Relaxed surfaces of Ca3ScSiAlS8 (Pc)

Miller indices refer to the conventional cell with roughly a = 7.9 Å, b = 6.2 Å, c = 13.7 Å, beta = 90.3°. A slab's termination, or an adsorbate's site, needn't be the most stable one. Unless it was free, the lattice is the bulk crystal's, which may come from another functional.

A (001) slab (2 Al, 6 Ca, 16 S, 2 Sc and 2 Si atoms), relaxed in r2SCAN with the first 11 atoms held:
28
Lattice="6.1521 0 0 0 8.0335 0 0 0 28.1185" pbc="T T F"
S 6.043 1.998 11.833
Al 2.111 1.984 11.851
S 3.123 3.785 12.805
S 2.936 0.207 12.928
Ca 1.677 5.96 13.812
Ca 4.657 1.925 14.306
S 6.004 7.593 15.279
S 0.012 4.198 15.383
S 3.112 5.883 16.326
Si 5.236 5.9 16.305
S 3.076 2.163 16.583
S 5.84 4.205 8.535
S 6.073 7.412 8.483
Ca 0.668 1.823 8.941
S 2.841 5.704 9.49
Si 0.741 5.778 9.527
S 3.138 1.973 9.77
Sc 4.413 3.979 10.682
Ca 4.393 7.741 10.716
S 6.083 5.728 11.532
Ca 1.554 0.092 17.512
Sc 1.519 3.842 17.572
S 0.044 5.903 18.235
S 0.025 2.142 18.595
Al 3.978 2.108 18.718
S 2.906 3.872 19.669
S 3.099 0.348 19.772
Ca 4.228 6.09 19.983

A (010) slab (4 Al, 12 Ca, 32 S, 4 Sc and 4 Si atoms), relaxed in r2SCAN:
56
Lattice="8.0335 0 0 0.3268 13.5921 0 0 0 29.1568" pbc="T T F"
Si 6.15 12.42 8.049
S 7.871 11.36 8.134
S 5.828 0.849 8.285
S 4.39 11.47 8.446
S 2.134 1.264 8.516
Ca 0.085 0.121 9.918
Sc 3.759 0.187 9.911
Ca 2.084 3.414 10.07
Ca 6.281 10.078 10.151
Al 2.351 7.974 10.911
S 0.534 9.048 11.229
S 2.366 5.859 11.333
S 4.194 8.93 11.503
S 6.224 12.524 11.462
S 2.435 12.696 11.509
S 3.915 2.111 11.577
S 6.078 5.652 11.555
S 0.34 2.23 11.74
Al 2.112 1.114 12.585
Ca 6.107 3.244 12.909
Sc 4.413 6.646 12.952
Ca 8.16 6.682 12.987
Ca 2.278 10.455 13.11
Si 6.272 12.442 13.576
S 2.349 7.88 14.347
S 7.938 11.353 14.319
S 5.949 0.796 14.476
S 4.557 11.485 14.468
S 4.394 4.688 14.688
S 6.113 7.592 14.68
S 2.185 1.084 14.809
S 7.775 4.557 14.838
Si 6.109 5.645 15.581
Ca 2.114 3.659 16.047
Ca 6.27 10.04 16.248
Sc 4.576 13.442 16.205
Ca 8.323 13.478 16.17
Al 2.275 7.91 16.571
S 0.503 9.026 17.416
S 2.272 5.9 17.648
S 4.078 8.907 17.58
S 6.242 12.448 17.602
S 4.031 2.134 17.653
S 6.06 5.728 17.695
S 2.53 12.655 17.824
S 0.37 2.252 17.928
Al 2.187 1.178 18.245
Ca 6.117 3.282 19.006
Ca 2.248 10.21 19.087
Ca 0.249 6.917 19.238
Sc 3.922 6.983 19.245
S 2.297 8.06 20.64
S 4.226 4.674 20.711
S 5.991 7.645 20.872
S 7.708 4.564 21.023
Si 5.987 5.624 21.108

A (001) slab (2 Al, 6 Ca, 16 S, 2 Sc and 2 Si atoms), relaxed in r2SCAN with the first 11 atoms held:
28
Lattice="6.1521 0 0 0 8.0335 0 0 0 28.3554" pbc="T T F"
Ca 1.495 2.088 12.029
S 0.148 7.756 13.003
S 6.14 4.361 13.106
S 3.041 6.047 14.049
Si 0.916 6.064 14.028
S 3.076 2.326 14.306
Ca 4.57 0.184 15.224
Sc 4.575 4.129 15.238
S 0.044 6.054 15.993
Al 2.111 2.311 16.37
S 6.043 2.324 16.352
S 2.799 2.448 7.479
Ca 1.37 0.214 8.458
Sc 1.33 4.02 8.795
S 6.134 5.987 8.78
Al 3.822 2.247 9.485
S 6.049 2.202 9.632
S 3.12 0.372 10.488
S 2.966 4.026 10.616
Ca 4.655 6.169 11.391
S 3.117 4.112 17.302
S 2.941 0.547 17.444
Ca 1.702 6.295 18.464
Ca 4.686 2.259 18.792
S 5.985 7.945 19.749
S 6.083 4.527 19.765
Si 4.962 6.207 20.152
S 3.103 6.137 20.868

A (111) slab (6 Al, 18 Ca, 48 S, 6 Sc and 6 Si atoms), relaxed in r2SCAN with the first 33 atoms held:
84
Lattice="10.1185 0 0 3.9999 14.3771 0 0 0 28.7661" pbc="T T F"
S 5.034 2.034 12.021
S 10.52 12.91 12.128
S 12.497 9.276 12.243
Al 4.292 8.119 12.295
S 3.717 5.915 12.355
Ca 11.227 6.821 12.544
Ca 13.173 13.986 12.61
Si 7.997 5.47 12.791
S 8.52 7.555 12.772
S 9.808 4.364 12.854
S 1.649 0.632 13.103
S 7.325 11.563 13.143
Si 9.241 12.337 13.725
S 6.693 4.944 14.383
S 5.106 8.402 14.401
Ca 5.881 2.181 14.685
S 3.847 12.307 14.663
S 8.457 1.219 14.762
Sc 4.237 6.051 14.82
Ca 0.749 2.627 14.907
Ca 7.713 9.298 14.893
S 10.118 10.833 14.94
Sc 6.189 13.219 14.879
Ca 12.815 9.793 14.972
S 8.703 13.971 15.014
S 12.03 7.082 15.247
S 3.47 3.584 15.433
Al 13.367 14.012 16.052
S 1.294 0.442 16.638
S 6.779 11.318 16.745
Al 10.67 6.527 16.913
S 8.757 7.684 16.861
S 10.095 4.323 16.973
S 6.234 10.994 7.512
S 7.494 7.551 7.731
S 10.014 1.158 7.868
Ca 4.855 8.585 7.963
Al 7.842 9.687 8.001
S 12.185 9.186 8.118
Ca 2.65 1.414 8.182
S 3.51 6.075 8.237
S 5.216 2.307 8.355
S 11.181 13.375 8.47
Si 12.055 7.253 8.745
Si 12.949 14.314 9.19
S 10.434 6.456 9.737
S 8.912 10.024 9.882
Sc 5.836 0.627 9.976
Ca 9.608 3.515 10.003
S 7.488 13.994 10.01
Sc 7.937 7.639 10.238
Ca 11.557 11.12 10.221
S 3.82 12.69 10.241
S 2.09 2.994 10.338
Ca 4.584 4.165 10.258
Ca 6.409 11.531 10.347
S 5.648 8.748 10.631
S 8.222 1.308 10.717
S 7.27 5.19 10.776
Al 3.004 1.29 11.476
Ca 9.369 12.374 17.231
Ca 7.513 5.185 17.273
Si 4.203 3.818 17.449
S 4.826 5.904 17.361
S 6.034 2.721 17.497
S 11.932 13.576 17.71
S 3.534 10.139 17.803
Si 5.536 10.768 18.415
S 2.961 3.417 19.078
S 11.474 6.842 19.058
Ca 3.923 7.734 19.074
Ca 1.993 0.763 19.259
Sc 10.42 4.36 19.404
Sc 12.744 11.983 19.381
Ca 8.945 8.04 19.501
S 6.277 9.139 19.528
S 10.361 10.732 19.479
S 8.702 14.116 19.549
Ca 7.403 1.286 19.57
S 5.07 12.391 19.725
S 8.291 5.437 19.93
S 9.932 2.079 20.145
Al 9.978 12.657 20.459
S 11.834 13.347 21.327

A (012) slab (6 Al, 18 Ca, 48 S, 6 Sc and 6 Si atoms), relaxed in r2SCAN with the first 40 atoms held:
84
Lattice="8.0335 0 0 0.3268 18.334 0 0 0 29.4927" pbc="T T F"
S 5.89 0.617 11.878
S 6.054 9.725 11.944
S 2.324 10.094 12.071
S 2.161 0.78 12.233
Ca 6.124 3.447 12.238
Ca 0.347 17.29 12.568
Sc 4.292 17.304 12.574
Ca 2.251 12.858 12.704
S 6.047 6.273 12.861
S 6.21 15.393 12.914
S 2.326 6.44 13.06
S 2.49 15.607 13.059
Al 2.311 8.618 13.73
S 7.92 12.676 14.355
S 4.361 3.494 14.526
S 4.525 12.645 14.544
Si 6.227 13.951 14.474
S 7.756 3.31 14.575
Ca 6.287 10.363 14.724
Ca 0.184 6.118 14.783
Sc 4.129 6.125 14.796
Ca 2.088 1.685 14.92
S 4.276 17.876 15.05
S 4.112 8.645 15.12
S 0.534 8.862 15.064
Al 2.475 16.49 15.16
S 0.697 17.842 15.271
Si 6.064 3.554 15.833
S 6.217 14.823 16.439
S 6.054 5.596 16.505
S 2.324 5.966 16.632
S 2.488 14.986 16.794
Ca 6.45 17.652 16.799
Ca 0.347 13.161 17.129
Sc 4.292 13.175 17.135
Ca 2.251 8.729 17.265
S 6.047 2.145 17.422
S 6.21 11.264 17.474
S 2.326 2.311 17.621
S 2.49 11.478 17.62
S 2.402 4.573 7.466
S 2.745 14.298 7.525
Ca 0.203 3.117 8.034
S 5.925 1.31 8.277
Sc 3.791 2.864 8.308
S 2.441 10.566 8.484
Ca 2.291 16.638 8.499
S 2.034 1.194 8.614
Al 2.47 12.775 9.053
S 7.884 16.84 9.746
S 4.429 7.641 9.917
Si 6.249 18.191 9.877
S 7.839 7.48 10.025
S 4.606 16.815 9.964
Ca 0.304 10.214 10.232
Ca 6.309 14.45 10.248
Ca 2.156 5.921 10.254
Sc 4.016 10.14 10.332
S 0.601 13.008 10.396
S 3.85 3.614 10.61
S 0.309 3.707 10.634
S 4.24 12.682 10.572
Al 2.007 2.286 10.677
Si 6.116 7.68 11.232
Al 2.304 4.522 18.384
S 4.431 8.32 18.78
S 4.576 17.734 19.017
Si 5.796 9.866 19.139
S 8.075 17.537 19.084
Sc 4.31 2.082 19.194
Ca 0.059 2.072 19.316
Ca 6.343 6.41 19.273
S 4.405 14.09 19.411
Ca 2.346 15.896 19.416
S 0.462 4.712 19.601
S 4.166 4.463 19.68
S 7.61 8.979 19.655
Al 3.049 12.261 19.708
S 1.121 13.402 20.168
Si 6.307 17.644 20.363
S 4.786 11.071 20.746
S 5.955 1.354 21.038
Ca 6.522 13.494 20.957
S 6.285 16.151 21.783

A (102) slab (8 Al, 24 Ca, 64 S, 8 Sc and 8 Si atoms), relaxed in r2SCAN with the first 32 atoms held:
112
Lattice="12.3041 0 0 0 20.7967 0 0 0 25.5209" pbc="T T F"
Ca 4.657 3.529 11.587
Ca 10.809 3.529 11.587
Ca 1.495 13.927 11.587
Ca 7.647 13.927 11.587
S 3.123 5.919 11.667
S 9.275 5.919 11.667
S 3.029 16.317 11.667
S 9.181 16.317 11.667
S 0.044 8.258 11.928
S 6.196 8.258 11.928
S 6.108 18.657 11.928
S 12.26 18.657 11.928
Ca 1.582 0 12.76
Ca 7.734 0 12.76
Ca 4.57 10.398 12.76
Ca 10.722 10.398 12.76
S 3.076 2.221 13.466
S 9.228 2.221 13.466
S 3.076 12.62 13.466
S 9.229 12.62 13.466
S 0.012 4.546 13.888
S 6.164 4.546 13.888
Ca 1.677 6.906 13.851
Ca 7.829 6.906 13.851
S 6.14 14.944 13.888
S 12.292 14.944 13.888
Ca 4.475 17.304 13.851
Ca 10.627 17.304 13.851
S 2.936 9.21 14.672
S 9.088 9.21 14.672
S 3.216 19.608 14.672
S 9.368 19.608 14.672
Ca 10.9 4.627 7.753
Ca 7.556 15.026 7.753
S 3.048 6.604 8.18
S 9.269 6.62 8.178
S 3.104 17.002 8.18
S 9.187 17.019 8.178
S 6.135 8.964 8.624
S 0.017 19.362 8.624
S 12.256 8.997 8.651
S 6.2 19.396 8.651
Ca 1.775 0.749 8.977
Ca 7.797 0.869 8.983
Ca 4.377 11.147 8.977
Ca 10.66 11.267 8.983
S 9.201 3.188 9.189
S 9.255 13.586 9.189
S 2.86 3.085 9.391
S 3.292 13.483 9.391
S 6.086 5.095 9.72
Al 2.237 5.2 9.678
Al 8.255 5.262 9.72
S 0.066 15.493 9.72
Al 3.915 15.599 9.678
Al 10.201 15.66 9.72
S 12.264 5.275 9.864
Sc 4.603 7.16 9.936
S 6.193 15.674 9.864
Sc 1.549 17.558 9.936
Sc 10.713 7.35 10.106
Sc 7.744 17.748 10.106
S 9.16 9.543 10.481
Si 0.893 9.562 10.467
Si 7.006 9.553 10.457
S 9.296 19.941 10.481
Si 5.259 19.96 10.467
Si 11.45 19.952 10.457
S 3 9.464 10.556
S 3.152 19.863 10.556
S 12.14 1.141 10.848
S 6.316 11.539 10.848
S 5.968 1.134 10.915
S 0.184 11.532 10.915
S 0.025 0.936 14.899
S 6.127 11.334 14.899
S 6.215 0.914 14.98
Al 10.107 0.904 15.045
Al 8.349 11.302 15.045
S 12.241 11.313 14.98
Al 3.997 0.891 15.068
Al 2.155 11.289 15.068
Sc 1.579 2.933 15.345
Sc 4.574 13.331 15.345
Sc 7.719 3.064 15.495
Sc 10.737 13.463 15.495
S 3.159 5.158 15.63
S 2.993 15.556 15.63
Si 11.359 5.156 15.717
Si 7.097 15.554 15.717
Si 5.351 5.206 15.756
S 9.287 5.258 15.787
Si 0.801 15.604 15.756
S 9.169 15.656 15.787
S 5.968 7.203 16.072
S 0.184 17.601 16.072
S 12.212 7.142 16.197
S 6.244 17.54 16.197
Ca 4.829 9.642 16.478
Ca 1.323 20.04 16.478
Ca 10.853 9.666 16.554
Ca 7.603 20.064 16.554
S 2.907 1.497 16.957
S 9.13 1.513 16.971
S 3.245 11.895 16.957
S 9.326 11.912 16.971
S 6.078 3.916 17.218
S 12.245 3.864 17.199
S 0.074 14.315 17.218
S 6.211 14.262 17.199
Ca 1.668 5.773 17.671
Ca 4.484 16.171 17.671

A (110) slab (6 Al, 18 Ca, 48 S, 6 Sc and 6 Si atoms), relaxed in r2SCAN with the first 34 atoms held:
84
Lattice="10.1185 0 0 0.2594 13.5936 0 0 0 29.7015" pbc="T T F"
S 6.693 5.662 12.337
Sc 4.237 6.852 12.372
S 1.912 7.966 12.424
S 6.779 12.46 12.394
Ca 9.173 0.043 12.482
S 1.649 1.172 12.598
Ca 5.881 3.166 13.56
Ca 0.749 3.661 13.617
S 8.757 9.081 13.737
S 3.47 4.74 13.787
S 3.585 11.538 13.806
S 8.457 2.288 13.959
Si 5.501 12.463 14.091
Al 0.551 8.01 14.179
S 4.703 0.844 14.748
S 4.779 7.642 14.819
Sc 2.19 0.092 14.876
Ca 7.486 6.874 14.854
S 10.095 5.958 14.984
S 10.225 12.754 14.984
Si 4.257 5.688 15.546
Al 9.367 1.236 15.71
S 6.378 11.462 15.744
S 1.294 2.194 15.988
S 6.068 4.669 15.98
S 1.366 8.992 16.063
Ca 9.074 10.494 16.128
Ca 3.972 10.002 16.222
S 2.952 5.734 17.221
Sc 0.496 6.923 17.256
S 8.29 8.038 17.308
S 3.039 12.531 17.278
Ca 5.432 0.114 17.366
S 8.027 1.244 17.482
S 5.212 1.125 7.626
S 10.262 13.509 7.571
Ca 2.635 0.27 7.72
S 2.411 9.11 8.702
S 7.421 11.615 8.794
Ca 9.545 2.786 8.927
Ca 4.805 3.487 8.923
S 7.348 4.54 8.909
S 2.148 2.55 9.164
Si 9.18 12.743 9.187
Al 4.046 8.066 9.558
Sc 5.796 0.013 9.705
S 8.438 7.615 9.907
S 3.69 5.948 10.007
Ca 0.963 7.008 10.019
S 3.67 12.77 10.047
S 8.147 0.928 10.176
Si 8.016 5.657 10.584
S 10.17 11.585 10.725
Al 2.989 1.272 10.834
S 9.89 4.694 11.069
S 5.045 2.051 11.204
S 5.11 8.996 11.229
Ca 7.818 10.024 11.197
Ca 2.621 10.531 11.202
Ca 2.038 3.295 18.504
Ca 7.179 3.788 18.465
S 4.841 9.019 18.616
S 9.784 4.877 18.713
S 9.954 11.699 18.714
Al 6.836 8.134 18.926
S 4.706 2.365 18.976
Si 1.815 12.55 19.04
Sc 8.767 0.347 19.618
S 1.201 7.657 19.651
S 1.071 0.896 19.785
S 6.459 6.063 19.8
Ca 3.804 6.773 20.069
S 6.618 12.79 20.061
Al 5.966 1.324 20.376
Si 0.48 5.78 20.522
S 7.755 9.307 20.703
Ca 0.306 9.895 20.724
S 2.581 11.434 20.673
Ca 5.163 10.371 20.936
S 7.809 2.278 20.959
S 2.187 4.663 20.98
Sc 7.102 7.215 21.838
S 9.385 6.175 22.199
S 4.913 8.03 22.389
